Relaxed crystal structures

Sr2Pb3O8 (C2/m), relaxed in r2SCAN:
{"group": "C2/m", "cell": {"a": 12.071, "b": 6.727, "c": 5.626, "beta": 110.95}, "sites": [["Sr", "4i", 0.2805, 0, 0.8421], ["Pb", "2a", 0, 0, 0], ["Pb", "4h", 0, 0.2614, 0.5], ["O", "4i", 0.1014, 0, 0.4149], ["O", "4i", 0.3902, 0, 0.5459], ["O", "8j", 0.1085, 0.2184, 0.8975]]}

Mg2Pt3O8 (R-3m), relaxed in r2SCAN:
{"group": "R-3m", "cell": {"a": 6.018, "c": 14.593}, "sites": [["Mg", "6c", 0, 0, 0.353], ["Pt", "9d", 0.5, 0, 0.5], ["O", "6c", 0, 0, 0.0983], ["O", "18h", 0.1521, 0.8479, 0.2457]]}

Mg2Pt3O8 (P63mc), relaxed in r2SCAN:
{"group": "P6_3mc", "cell": {"a": 6.148, "c": 9.026}, "sites": [["Mg", "2b", "1/3", "2/3", 0.003], ["Mg", "2b", "1/3", "2/3", 0.3804], ["Pt", "6c", 0.1651, 0.8349, 0.664], ["O", "2a", 0, 0, 0.0573], ["O", "2b", "1/3", "2/3", 0.7735], ["O", "6c", 0.1611, 0.8389, 0.2747], ["O", "6c", 0.4841, 0.5159, 0.5392]]}

Mg2Pt3O8 (P63mc), relaxed in r2SCANh:
{"group": "P6_3mc", "cell": {"a": 6.116, "c": 9.036}, "sites": [["Mg", "2b", "1/3", "2/3", 0.003], ["Mg", "2b", "1/3", "2/3", 0.3821], ["Pt", "6c", 0.1651, 0.8349, 0.6657], ["O", "2a", 0, 0, 0.0599], ["O", "2b", "1/3", "2/3", 0.7747], ["O", "6c", 0.1608, 0.8392, 0.2761], ["O", "6c", 0.4841, 0.5159, 0.5417]]}

Ta2O5 (C2/c), relaxed in r2SCAN:
{"group": "C2/c", "cell": {"a": 12.82, "b": 4.867, "c": 5.534, "beta": 103.83}, "sites": [["Ta", "8f", 0.1403, 0.2463, 0.2654], ["O", "4e", 0, 0.1032, 0.25], ["O", "8f", 0.1103, 0.4452, 0.975], ["O", "8f", 0.2049, 0.0707, 0.6277]]}
